Relaxed point defects in HgS2La2O2 (C2/m)

Each is one defect in a periodic cell, named by the atoms that it adds and removes. Nearby atoms may have rearranged, and its site needn't be the most stable one. Unless it was free, the lattice is the bulk crystal's, which may come from another functional.

Hg in place of one S atom (Hg10La18O18S17, charge -2), relaxed in r2SCAN:
63
Lattice="0.364 0 12.1818 0 -12.1925 0 10.2169 -6.0963 5.4321" pbc="T T T"
Hg 0.014 -12.062 0.168
Hg 0.219 -9.585 2.633
O 5.097 -14.234 3.721
La 6.359 -12.211 3.692
O 5.162 -10.19 3.726
La 6.403 -8.136 3.693
O 5.212 -6.094 3.724
La 6.413 -4.07 3.69
Hg 1.42 -12.262 3.844
S 2.539 -8.158 3.811
S 2.433 -4.004 3.805
Hg 0.127 -4.098 4.068
S 7.89 -14.194 5.598
S 7.927 -10.178 5.696
S 7.909 -6.09 5.662
La 4.029 -14.295 5.84
O 5.157 -12.204 5.754
La 4.014 -10.083 5.825
O 5.303 -8.131 5.785
La 3.997 -6.145 5.773
O 5.249 -4.081 5.763
O 5.285 -14.258 7.787
S 2.586 -12.238 7.833
La 6.538 -12.247 7.788
O 5.32 -10.165 7.801
La 6.598 -8.08 7.814
O 5.283 -6.108 7.788
La 6.631 -4.098 7.835
S 2.592 -8.113 7.908
S 2.561 -4.096 7.857
Hg 0.259 -12.154 8.018
Hg 0.256 -8.192 8.007
Hg 0.258 -4.098 8.111
S 8.044 -14.258 9.732
S 8.129 -6.162 9.747
La 4.117 -14.249 9.845
O 5.304 -12.199 9.823
S 8.04 -10.211 9.755
O 5.335 -8.147 9.817
La 4.114 -6.118 9.844
O 5.297 -4.084 9.82
La 4.116 -10.162 9.853
Hg 10.157 -16.21 11.008
La 6.685 -4.095 11.745
La 6.655 -12.249 11.781
O 5.432 -10.161 11.833
La 6.706 -8.081 11.758
O 5.376 -14.256 11.852
S 2.685 -8.095 11.87
O 5.382 -6.108 11.857
S 2.676 -4.084 11.924
S 2.685 -12.189 12.014
Hg 0.366 -8.139 12.16
Hg 0.375 -4.089 12.181
S 8.16 -14.217 13.798
S 8.173 -10.185 13.795
O 5.535 -8.136 13.846
S 8.178 -6.114 13.828
La 4.249 -14.28 13.868
O 5.411 -12.204 13.888
La 4.255 -10.088 13.883
La 4.23 -6.148 13.937
O 5.472 -4.083 13.875

Hg in place of one S atom (Hg10La18O18S17, charge -4), loosely relaxed in r2SCAN:
63
Lattice="0.364 0 12.1818 0 -12.1925 0 10.2169 -6.0963 5.4321" pbc="T T T"
Hg 0.032 -8.202 0.082
O 5.121 -14.175 3.699
La 6.411 -12.177 3.659
Hg 1.892 -11.943 3.713
O 5.224 -10.147 3.703
S 2.515 -8.133 3.725
La 6.43 -8.077 3.672
O 5.208 -6.06 3.701
S 2.459 -4.021 3.721
La 6.422 -4.019 3.657
Hg 0.15 -4.074 4.023
S 7.914 -14.159 5.629
O 5.179 -12.16 5.714
S 7.942 -10.127 5.672
O 5.293 -8.084 5.729
La 3.965 -6.119 5.743
S 8.007 -5.997 5.705
O 5.17 -4.014 5.714
La 3.962 -14.218 5.777
La 4.002 -10.025 5.811
Hg 0.215 -8.978 6.975
Hg 10.072 -17.112 7.051
O 5.213 -14.192 7.742
La 6.505 -12.196 7.734
La 6.541 -4.056 7.737
O 5.328 -10.127 7.771
S 2.525 -8.105 7.844
La 6.558 -8.013 7.752
O 5.214 -6.061 7.753
S 2.571 -4.024 7.818
S 2.62 -12.126 7.883
Hg 0.263 -3.974 8.008
Hg 0.283 -12.036 8.055
S 8.005 -14.187 9.595
Hg 10.298 -15.6 9.667
S 8.046 -10.185 9.685
S 7.959 -6.114 9.704
La 4.094 -14.18 9.845
O 5.334 -12.157 9.791
La 4.089 -10.135 9.839
O 5.3 -8.114 9.792
La 4.083 -6.082 9.808
O 5.257 -4.028 9.792
Hg 10.171 -7.376 10.809
La 6.658 -8.053 11.742
La 6.708 -4.025 11.737
O 5.399 -14.21 11.807
La 6.697 -12.225 11.773
O 5.471 -10.128 11.797
O 5.361 -6.067 11.825
S 2.701 -8.078 11.91
S 2.683 -4.052 11.885
S 2.593 -12.146 12.196
Hg 0.388 -4.005 12.16
S 8.289 -14.243 13.696
La 4.255 -14.18 13.815
La 4.272 -10.098 13.828
S 8.186 -10.109 13.75
O 5.549 -8.079 13.83
S 8.177 -6.058 13.79
O 5.457 -4.046 13.843
O 5.527 -12.168 13.859
La 4.239 -6.097 13.899

Hg in place of one S atom (Hg10La18O18S17, charge +1, atomic moments summing to 0.6 μB), loosely relaxed in r2SCAN:
63
Lattice="0.364 0 12.1818 0 -12.1925 0 10.2169 -6.0963 5.4321" pbc="T T T"
Hg 1.957 -12.337 3.612
O 5.115 -14.242 3.712
La 6.374 -12.212 3.68
O 5.109 -10.182 3.713
La 6.401 -8.145 3.682
O 5.141 -6.114 3.717
La 6.403 -4.083 3.68
S 2.441 -8.227 3.782
S 2.416 -3.951 3.794
Hg 0.138 -8.156 4.061
Hg 10.206 -6.112 5.467
S 7.916 -14.242 5.669
O 5.16 -12.209 5.742
S 7.913 -10.182 5.663
S 7.9 -6.116 5.664
La 4.022 -14.298 5.828
La 4.002 -10.128 5.821
O 5.228 -8.143 5.756
La 3.984 -6.116 5.792
O 5.228 -4.093 5.757
La 6.521 -12.21 7.739
La 6.545 -8.145 7.74
O 5.295 -14.25 7.783
S 2.557 -12.219 7.778
O 5.29 -10.169 7.774
O 5.289 -6.12 7.773
La 6.539 -4.096 7.757
S 2.557 -8.146 7.853
S 2.556 -4.09 7.853
Hg 0.258 -12.196 8.104
Hg 0.247 -8.158 8.095
Hg 0.25 -4.088 8.107
Hg 10.33 -10.129 9.477
S 8.043 -14.242 9.737
S 8.03 -10.184 9.725
S 8.015 -6.116 9.729
La 4.091 -14.251 9.835
O 5.325 -12.207 9.804
La 4.109 -10.163 9.836
O 5.35 -8.144 9.799
La 4.078 -6.119 9.836
O 5.305 -4.076 9.799
Hg 10.055 -17.218 10.58
O 5.412 -14.248 11.81
La 6.656 -12.21 11.794
O 5.421 -10.166 11.816
La 6.666 -8.123 11.786
O 5.366 -6.122 11.841
La 6.625 -4.109 11.78
S 2.678 -8.146 11.905
S 2.674 -4.087 11.906
S 2.665 -12.205 12.042
Hg 0.37 -8.144 12.158
Hg 0.368 -4.086 12.161
La 4.274 -14.3 13.835
S 8.156 -14.252 13.778
S 8.16 -10.175 13.789
La 4.275 -10.12 13.837
S 8.166 -6.105 13.797
O 5.429 -12.209 13.861
O 5.482 -8.129 13.858
La 4.208 -6.117 13.891
O 5.468 -4.103 13.861

Hg in place of one S atom (Hg10La18O18S17, charge -1, atomic moments summing to 0.5 μB), relaxed in r2SCAN:
63
Lattice="0.364 0 12.1818 0 -12.1925 0 10.2169 -6.0963 5.4321" pbc="T T T"
Hg 0.021 -12.159 0.083
Hg 0.029 -8.258 0.21
Hg 0.112 -8.598 3.33
Hg 1.432 -12.058 3.516
O 5.121 -14.239 3.715
La 6.385 -12.219 3.682
O 5.162 -10.193 3.723
La 6.427 -8.147 3.689
O 5.201 -6.108 3.721
La 6.419 -4.081 3.679
S 2.543 -8.135 3.791
S 2.438 -3.984 3.791
Hg 0.132 -4.05 4.045
S 7.898 -14.248 5.652
O 5.161 -12.213 5.735
S 7.93 -10.191 5.684
S 7.929 -6.107 5.677
La 4.025 -14.302 5.829
La 4.013 -10.112 5.823
O 5.275 -8.14 5.765
La 4.001 -6.128 5.78
O 5.244 -4.092 5.758
O 5.272 -14.261 7.78
S 2.597 -12.251 7.836
La 6.523 -12.235 7.752
O 5.308 -10.171 7.78
La 6.578 -8.102 7.793
O 5.274 -6.123 7.775
S 2.565 -4.111 7.845
La 6.596 -4.106 7.807
Hg 0.252 -8.28 7.945
S 2.587 -8.154 7.859
Hg 0.262 -4.116 8.101
Hg 0.282 -0.026 8.125
S 8.03 -14.189 9.7
S 8.046 -10.198 9.729
S 8.097 -6.127 9.722
La 4.099 -14.253 9.835
O 5.323 -12.209 9.811
La 4.116 -10.173 9.84
O 5.328 -8.155 9.806
La 4.099 -6.128 9.836
O 5.29 -4.083 9.807
Hg 10.098 -16.656 11.025
La 6.668 -4.12 11.746
O 5.398 -14.254 11.825
La 6.658 -12.227 11.787
O 5.444 -10.168 11.819
La 6.709 -8.091 11.752
O 5.377 -6.123 11.844
S 2.695 -8.153 11.931
S 2.683 -4.093 11.915
S 2.692 -12.195 11.998
Hg 0.38 -4.105 12.171
S 8.162 -14.268 13.753
S 8.177 -10.197 13.786
O 5.547 -8.135 13.849
S 8.186 -6.139 13.85
La 4.27 -14.285 13.854
O 5.438 -12.213 13.876
La 4.288 -10.1 13.86
La 4.243 -6.138 13.908
O 5.478 -4.091 13.863

One O vacancy (Hg20La40O39S40, charge +2), relaxed in r2SCAN:
139
Lattice="-9.8529 -10.1605 6.7496 9.8529 -10.1605 -6.7496 0.4854 0 16.2424" pbc="T T T"
O 4.965 -12.201 -2.357
S 7.699 -10.161 -2.448
O 4.966 -8.12 -2.357
La 3.718 -14.228 -2.318
La 3.725 -10.16 -2.326
La 3.718 -6.094 -2.319
La 6.272 -12.195 -0.366
La 6.272 -8.126 -0.366
S 2.291 -16.25 -0.257
O 5.027 -14.24 -0.325
S 2.31 -12.193 -0.256
O 5.038 -10.16 -0.337
S 2.31 -8.129 -0.256
O 5.027 -6.081 -0.325
S 2.29 -4.071 -0.257
Hg 0.004 -12.194 0
Hg 0.004 -8.128 0.001
S 7.804 -10.161 1.617
La 3.826 -14.176 1.731
O 5.093 -12.192 1.703
La 3.855 -10.161 1.729
O 5.094 -8.13 1.703
La 3.827 -6.146 1.731
O 5.146 -14.239 3.719
La 6.395 -12.195 3.704
O 5.152 -10.16 3.731
La 6.395 -8.126 3.704
O 5.147 -6.082 3.719
S 2.411 -16.245 3.814
S 2.437 -12.191 3.815
S 2.437 -8.129 3.816
S 2.411 -4.077 3.814
Hg 0.103 -16.247 4.069
Hg 0.136 -12.19 4.069
Hg 0.136 -8.132 4.069
Hg 0.103 -4.074 4.069
S -2.196 -16.23 4.329
S -2.174 -12.198 4.304
S -2.174 -8.124 4.304
S -2.196 -4.091 4.329
O -4.897 -14.17 4.446
La -6.138 -12.17 4.435
O -4.846 -10.161 4.391
La -6.138 -8.152 4.436
O -4.897 -6.153 4.446
S 7.912 -10.161 5.69
La 3.962 -14.228 5.785
O 5.2 -12.202 5.761
La 3.968 -10.16 5.796
O 5.201 -8.12 5.762
La 3.964 -6.092 5.787
La -3.439 -10.16 6.217
La -3.604 -14.212 6.414
La -3.604 -6.109 6.415
O -4.832 -12.033 6.578
S -7.504 -10.161 6.595
O -4.832 -8.289 6.579
Hg -9.823 -10.161 6.813
S 2.549 -16.277 7.847
O 5.253 -14.246 7.774
La 6.502 -12.199 7.755
O 5.268 -10.16 7.792
La 6.503 -8.122 7.756
O 5.255 -6.074 7.775
S 2.549 -4.045 7.846
S 2.526 -12.198 7.868
S 2.526 -8.122 7.868
Hg 0.244 -16.227 8.105
Hg 0.22 -12.138 8.121
Hg 0.22 -8.184 8.121
Hg 0.244 -4.094 8.104
S -2.062 -16.206 8.369
S -2.096 -12.109 8.375
S -2.095 -8.213 8.376
S -2.062 -4.116 8.368
O -4.831 -14.226 8.456
La -6.181 -12.361 8.488
La -6.182 -7.961 8.489
O -4.833 -6.096 8.456
S 8.057 -10.161 9.745
O 5.32 -12.206 9.82
O 5.321 -8.116 9.821
La 4.078 -14.232 9.855
La 4.089 -10.161 9.855
La 4.079 -6.089 9.856
O -4.719 -12.028 10.313
O -4.718 -8.292 10.315
La -3.476 -14.215 10.423
La -3.477 -6.106 10.423
S -7.394 -10.161 10.487
La -3.301 -10.16 10.605
Hg -9.707 -10.16 10.75
La 6.621 -12.198 11.814
O 5.392 -10.16 11.849
La 6.623 -8.124 11.815
S 2.671 -16.278 11.948
O 5.379 -14.247 11.865
S 2.682 -12.201 11.926
S 2.682 -8.12 11.925
O 5.381 -6.074 11.865
S 2.671 -4.043 11.947
Hg 0.362 -16.248 12.186
Hg 0.381 -12.197 12.175
Hg 0.382 -8.123 12.175
Hg 0.363 -4.073 12.186
Hg 0.366 0 12.218
S -1.946 -16.227 12.419
S -1.928 -12.195 12.443
S -1.927 -8.127 12.443
S -1.946 -4.095 12.419
O -4.657 -14.168 12.457
La -5.891 -12.166 12.53
O -4.599 -10.161 12.51
La -5.892 -8.156 12.532
O -4.658 -6.153 12.457
La -3.357 -14.214 14.503
O -4.605 -12.184 14.526
La -3.341 -10.161 14.548
O -4.604 -8.137 14.526
La -3.358 -6.106 14.503
S -7.295 -10.161 14.584
Hg -9.602 -10.161 14.835
Hg 0.467 -16.258 16.245
Hg 0.467 -4.064 16.245
S -1.833 -16.247 16.497
S -1.818 -12.2 16.497
S -1.818 -8.122 16.497
S -1.833 -4.075 16.497
O -4.536 -14.213 16.572
La -5.79 -12.197 16.606
O -4.546 -10.162 16.574
La -5.789 -8.125 16.605
O -4.536 -6.108 16.572
La -3.225 -10.161 18.527
La -3.239 -14.212 18.569
O -4.484 -12.183 18.614
O -4.485 -8.138 18.614
La -3.24 -6.109 18.57
S -7.179 -10.16 18.718
